Relaxed structures: amorphous Fe39Co31B20Si10

A learned potential made each cell by melting and quenching, and DFT then relaxed it at 0 K.

A cell of the glass, with its volume free (B20Co30Fe38Si10), relaxed in r2SCAN:
98
Lattice="9.9864 0 0 0 9.9864 0 0 0 9.9864" pbc="T T T"
Fe 0.264 3.752 0.574
Fe 0.341 8.63 0.697
Co 7.758 9.363 0.724
B 8.173 2.805 0.755
Fe 4.145 7.19 0.764
Co 2.971 9.39 0.848
Fe 9.566 1.219 0.925
Si 1.883 1.504 0.995
Fe 3.649 3.008 1.036
Fe 2.331 5.33 0.999
Si 5.059 1.057 1.42
Co 6.339 3.409 1.514
B 0.357 6.442 1.639
Fe 8.386 7.387 1.691
Co 6.405 6.036 1.76
Si 6.059 8.313 2.03
Fe 2.027 7.546 2.106
Fe 7.455 1.24 2.235
Si 4.435 4.787 2.194
Fe 8.612 4.997 2.161
B 9.182 9.639 2.242
Si 9.495 2.863 2.556
Fe 1.392 9.906 2.843
Fe 1.945 3.548 2.901
Fe 3.895 9.014 2.876
Fe 3.272 1.39 3.038
Co 4.275 6.746 3.198
Co 0.819 5.662 3.39
Co 4.995 2.963 3.505
Fe 9.903 8.111 3.557
Fe 7.669 9.127 3.634
Co 5.558 0.466 3.7
Co 7.562 3.023 3.813
Fe 6.212 5.132 3.827
Fe 9.457 0.998 3.928
Co 8.069 6.573 3.957
B 7.532 1.031 4.49
B 3.212 2.981 4.472
Fe 2.316 7.534 4.509
Fe 5.718 8.017 4.503
Co 0.081 3.381 4.663
Si 1.633 1.627 4.789
Fe 3.617 4.974 4.781
B 6.188 1.968 5.047
Si 3.423 9.652 5.063
B 1.449 4.858 5.173
Si 8.164 4.75 5.355
Co 0.992 9.422 5.374
Fe 4.263 1.779 5.66
Co 5.932 3.797 5.654
Fe 0.155 6.633 5.686
Fe 7.9 7.807 5.886
Fe 6.412 0.107 6.001
Si 4.135 7.049 5.98
Co 8.043 2.3 6.126
Fe 8.815 9.942 6.119
Co 2.275 3.365 6.339
Fe 6.227 6.083 6.256
B 5.936 8.077 6.622
Co 0.326 1.822 6.846
Co 9.953 4.421 6.766
Fe 2.25 5.943 6.83
Fe 2.571 0.887 7.054
Fe 2.331 8.377 7.07
Co 4.52 9.374 7.188
B 0.693 9.904 7.287
Fe 4.466 4.59 7.375
Co 5.846 2.2 7.455
Co 7.326 4.19 7.523
B 7.54 1.012 7.707
B 3.764 2.559 7.687
Fe 8.215 6.347 7.839
Fe 9.941 8.091 7.775
B 0.36 6.119 7.876
Fe 7.239 8.874 8.058
B 5.892 0.396 8.233
B 0.433 3.169 8.342
B 6.191 5.676 8.336
Co 4.581 7.125 8.258
Co 8.579 2.632 8.695
B 9.385 4.62 8.688
Fe 1.546 4.79 8.748
Fe 9.2 0.214 8.77
Co 2.137 2.465 8.92
B 3.485 8.885 8.925
B 3.306 5.764 8.959
Co 4.147 1.03 9.114
Co 1.617 9.937 9.052
B 3.34 4.018 9.239
Co 2.006 7.304 9.253
Si 5.355 3.049 9.392
B 8.615 8.037 9.422
Co 6.837 1.332 9.773
Co 9.629 6.308 9.833
Fe 6.702 7.134 9.76
Fe 7.579 4.718 9.891
Co 4.975 5.129 9.879
Co 5.385 9.135 9.875

A cell of the glass, with its volume free (B20Co32Fe40Si10), relaxed in r2SCAN:
102
Lattice="10.1598 0 0 0 10.1598 0 0 0 10.1598" pbc="T T T"
Co 6.075 1.759 0.052
B 3.06 2.072 0.176
B 9.333 1.051 0.286
Fe 4.495 3.552 0.314
Fe 1.954 3.922 0.536
Fe 6.555 9.452 0.586
Si 9.864 4.893 0.714
Fe 3.776 8.451 0.707
Fe 9.107 9.189 0.703
Fe 1.246 1.378 0.8
Si 7.983 6.966 0.759
Co 8.017 2.43 0.927
Fe 1.295 9.008 1.041
Co 4.325 0.715 1.058
B 5.642 4.972 1.274
Fe 1.848 6.371 1.567
Fe 5.79 7.014 1.574
Co 7.725 4.791 1.735
Co 0.179 3.118 2.122
Co 3.699 4.915 2.12
Co 3.002 2.511 2.202
Fe 5.881 3.091 2.213
Co 9.773 7.055 2.237
Co 9.424 0.816 2.308
B 3.834 7.077 2.394
Co 6.721 0.832 2.502
Co 7.639 8.777 2.723
Fe 4.934 8.993 2.68
Co 1.7 0.727 3.073
Fe 2.349 8.519 3.099
Si 8.189 2.583 3.243
Si 10.006 9.043 3.268
Si 4.301 0.968 3.387
Fe 5.343 5.693 3.43
Fe 7.711 6.514 3.442
Fe 9.48 4.797 3.549
B 2.719 6.37 3.549
Fe 1.873 4.236 3.57
B 0.978 6.284 3.622
Si 4.323 3.57 3.89
B 6.172 7.763 3.954
Co 6.932 4.285 4.329
B 9.737 6.979 4.517
Co 8.544 0.336 4.633
Fe 6.109 2.003 4.603
Fe 0.209 2.454 4.565
Fe 4.179 7.561 4.564
Co 5.996 9.714 4.624
Fe 2.815 2.127 4.922
Fe 0.856 0.091 5.102
Fe 3.339 9.726 5.147
Co 1.664 7.496 5.252
Fe 7.805 8.181 5.377
B 9.954 8.488 5.447
Co 0.587 5.309 5.513
Fe 3.198 5.411 5.488
Co 6.047 6.28 5.514
Co 8.169 2.722 5.609
Fe 8.382 5.664 5.656
Fe 4.873 3.877 6.087
Fe 4.764 1.137 6.395
Fe 1.622 3.537 6.47
B 3.333 7.871 6.452
Fe 7.112 0.509 6.552
B 6.427 2.558 6.701
Co 5.359 8.511 6.695
Fe 9.964 1.537 6.933
B 3.418 2.68 6.948
Si 9.406 3.956 7.017
Co 2.26 1.032 7.067
Fe 9.789 7.005 7.079
Fe 1.44 8.991 7.087
Fe 9.091 9.472 7.055
Co 7.078 4.453 7.17
B 3.679 9.717 7.319
Si 7.141 6.826 7.425
Fe 4.682 6.133 7.473
Fe 2.053 6.398 7.58
B 7.913 2.31 7.705
B 6.999 9.045 7.86
B 6.226 1.598 8.196
Co 3.184 4.304 8.277
Si 5.432 3.777 8.445
Co 3.527 8.12 8.458
Co 4.118 1.935 8.647
Co 0.67 4.604 8.601
B 10.047 8.556 8.622
Si 1.653 2.432 8.734
Co 5.315 9.991 8.673
Fe 8.621 5.429 8.828
Co 0.398 0.293 8.962
Co 7.944 0.594 8.979
Co 8.227 8.039 8.973
B 1.529 8.595 9.13
Co 9.489 2.649 9.185
Fe 5.764 7.731 9.244
Fe 2.797 0.115 9.347
Co 6.386 5.493 9.608
B 2.009 5.637 9.609
Fe 0.235 6.957 9.789
B 2.28 7.29 9.881
Fe 3.989 6.021 10.153

A cell of the glass, with its volume free (B20Co30Fe38Si10), relaxed in r2SCAN:
98
Lattice="9.9706 0 0 0 9.9706 0 0 0 9.9706" pbc="T T T"
B 6.604 9.75 0.001
Co 3.387 7.599 0.146
Fe 7.672 1.798 0.215
B 0.52 4.426 0.226
Fe 4.899 1.146 0.297
Co 6.469 5.323 0.273
B 3.267 9.594 0.28
Co 4.097 4.983 0.366
Fe 1.159 0.127 0.532
B 5.201 6.835 0.469
Co 9.82 7.919 0.625
B 3.648 2.759 0.752
Fe 8.725 5.853 0.792
B 7.621 3.802 1.002
B 2.913 1.085 1.103
Fe 5.711 3.223 1.379
Co 5.542 8.598 1.43
Co 8.145 9.589 1.443
Si 9.658 1.351 1.693
Co 1.757 2.603 1.73
Co 9.529 3.731 1.737
B 1.808 7.311 1.67
Fe 1.909 5.099 1.999
B 6.126 6.573 1.982
Co 6.239 0.979 2.174
Fe 3.942 6.603 2.284
Fe 3.057 9.068 2.26
Fe 0.486 8.922 2.521
B 1.787 0.746 2.617
Si 3.974 4.074 2.64
Co 7.441 5.022 2.594
Co 7.795 7.577 2.638
Fe 3.93 1.657 2.827
Co 7.909 2.354 2.761
Fe 9.913 6.174 2.801
B 4.889 9.791 3.041
B 6.631 9.226 3.117
B 0.637 4.132 3.362
Fe 6.005 3.05 3.802
Co 5.568 5.517 3.835
Co 2.163 7.354 3.766
Fe 8.609 0.167 3.939
Fe 0.319 2.009 3.86
Co 5.056 7.995 3.921
B 2.381 1.476 4.14
Co 2.291 3.486 4.085
Co 8.859 4.131 4.195
Si 9.693 7.886 4.443
Si 3.388 5.449 4.531
Fe 5.976 0.674 4.723
Co 1.208 9.755 4.669
Co 8.124 6.288 4.833
Fe 3.625 9.761 4.799
Fe 7.27 8.457 4.921
Fe 0.916 5.589 5.08
Co 8.072 2.227 5.244
Fe 4.137 2.638 5.229
Si 6.892 4.402 5.527
B 1.783 8.013 5.59
B 9.76 0.974 5.754
Si 5.875 6.683 5.779
Fe 0.341 3.142 6.014
Co 3.584 7.098 6.052
Fe 2.15 1.632 6.18
B 9.522 6.709 6.357
Co 6.107 2.461 6.51
Fe 2.474 4.297 6.511
Fe 5.409 8.835 6.543
Fe 7.838 0.169 6.592
Fe 9.896 8.813 6.611
Co 4.914 4.82 6.677
Co 8.775 4.901 6.705
Si 4.31 0.874 6.91
Co 2.551 9.245 6.953
Fe 7.673 7.56 7.123
Co 1.464 6.888 7.281
Co 0.454 0.858 7.747
Fe 8.469 2.296 7.708
B 1.573 2.712 7.857
Fe 3.968 2.977 7.983
Fe 0.644 4.598 8.042
Si 7.025 5.397 8.01
B 3.333 7.741 8.013
Fe 6.311 0.985 8.286
Si 3.226 5.645 8.264
Fe 5.281 6.872 8.317
B 6.659 8.914 8.281
Fe 9.364 6.789 8.524
Si 1.223 8.641 8.751
Fe 4.574 9.245 8.775
Fe 2.66 1.12 8.852
Fe 6.16 3.314 8.946
Fe 8.701 9.513 8.943
Co 8.573 4.135 9.222
Fe 2.318 3.751 9.514
Co 0.298 2.398 9.586
Co 1.405 6.237 9.883
Fe 7.251 7.649 9.864

A cell of the glass, with its volume free (B20Co32Fe40Si10), relaxed in r2SCAN:
102
Lattice="10.1185 0 0 0 10.1185 0 0 0 10.1185" pbc="T T T"
Fe 7.721 5.669 0.13
Fe 3.065 9.19 0.053
Fe 5.522 4.598 0.205
Si 4.117 7.067 0.314
Fe 6.392 1.784 0.352
B 2.293 2.212 0.431
Fe 1.804 5.464 0.442
Fe 1.088 0.523 0.851
Co 3.952 1.111 0.888
Co 3.336 3.784 1.026
B 9.327 9.568 0.954
Fe 0.583 3.12 1.138
Co 6.215 7.1 1.188
B 0.606 7.041 1.329
Fe 7.165 9.588 1.289
Fe 8.767 7.622 1.423
Fe 8.971 1.398 1.534
Fe 7.752 3.658 1.559
Fe 9.65 5.219 1.84
Fe 2.393 7.555 1.876
B 5.649 0.643 1.964
B 0.441 8.77 2.042
Co 4.741 8.936 2.004
B 6.189 5.219 2.056
Fe 5.146 2.876 2.211
Co 4.187 5.656 2.213
Si 2.694 9.861 2.406
Fe 2.356 2.22 2.677
B 7.099 8.05 2.706
Co 1.823 4.994 2.86
Co 7.65 6.129 3.015
Fe 7.161 1.674 3.126
Co 8.732 9.396 3.083
Fe 0.635 0.569 3.153
B 3.5 3.883 3.194
Co 9.962 2.923 3.417
Co 0.163 7.127 3.39
Co 4.417 0.859 3.521
B 2.81 6.69 3.661
Fe 5.431 7.037 3.834
Fe 6.253 9.495 3.794
Si 8.234 4.18 3.861
Fe 5.907 4.332 3.921
B 8.971 1.091 4.041
B 0.129 5.132 4.023
Co 2.071 8.589 4.159
B 4.233 9.042 4.229
B 5.716 2.332 4.347
Co 3.771 5.216 4.648
Si 7.887 7.837 4.638
Si 2.086 1.001 4.786
Fe 3.836 2.662 4.923
Fe 1.647 3.561 4.882
Fe 10.104 9.197 5.036
Co 1.587 5.952 5.29
Co 7.871 0.006 5.385
Fe 7.612 2.495 5.431
Fe 3.563 7.495 5.479
Co 9.519 4.37 5.723
Fe 7.266 5.474 5.696
Fe 5.675 0.916 5.833
Co 9.952 1.661 5.821
Fe 9.654 6.872 5.874
Si 5.637 8.526 5.961
Co 3.483 9.889 6.084
Si 5.45 3.773 6.186
Co 5.053 6.097 6.647
Fe 1.497 8.045 6.807
Co 2.345 2.007 6.859
Co 3.125 4.286 6.864
B 4.317 2.144 6.973
Co 7.486 7.487 6.954
Si 1.107 0.179 7.055
B 8.05 1.075 7.124
B 2.88 6.335 7.091
Si 0.684 3.441 7.227
Co 9.169 9.422 7.319
Fe 8.384 3.139 7.646
Co 0.99 5.655 7.689
Co 6.661 9.681 7.713
Si 8.685 5.666 7.777
B 9.823 7.521 7.938
Fe 4.134 8.045 7.917
Fe 6.301 2.055 7.992
Fe 6.461 4.732 8.051
B 2.571 9.297 8.151
Co 4.451 0.481 8.284
Fe 10.108 1.688 8.676
Co 3.769 5.414 8.832
Fe 6.063 6.982 8.843
Co 2.276 1.017 8.975
Fe 4.118 2.825 9.031
Fe 2.069 7.289 9.046
Co 1.906 3.586 9.082
Fe 0.463 9.074 9.247
Fe 8.19 0.452 9.365
Co 8.102 8.208 9.358
Fe 9.631 4.199 9.465
B 7.295 3.612 9.557
Co 9.893 6.544 9.697
Co 5.576 9.165 9.789
B 8.502 2.467 9.937
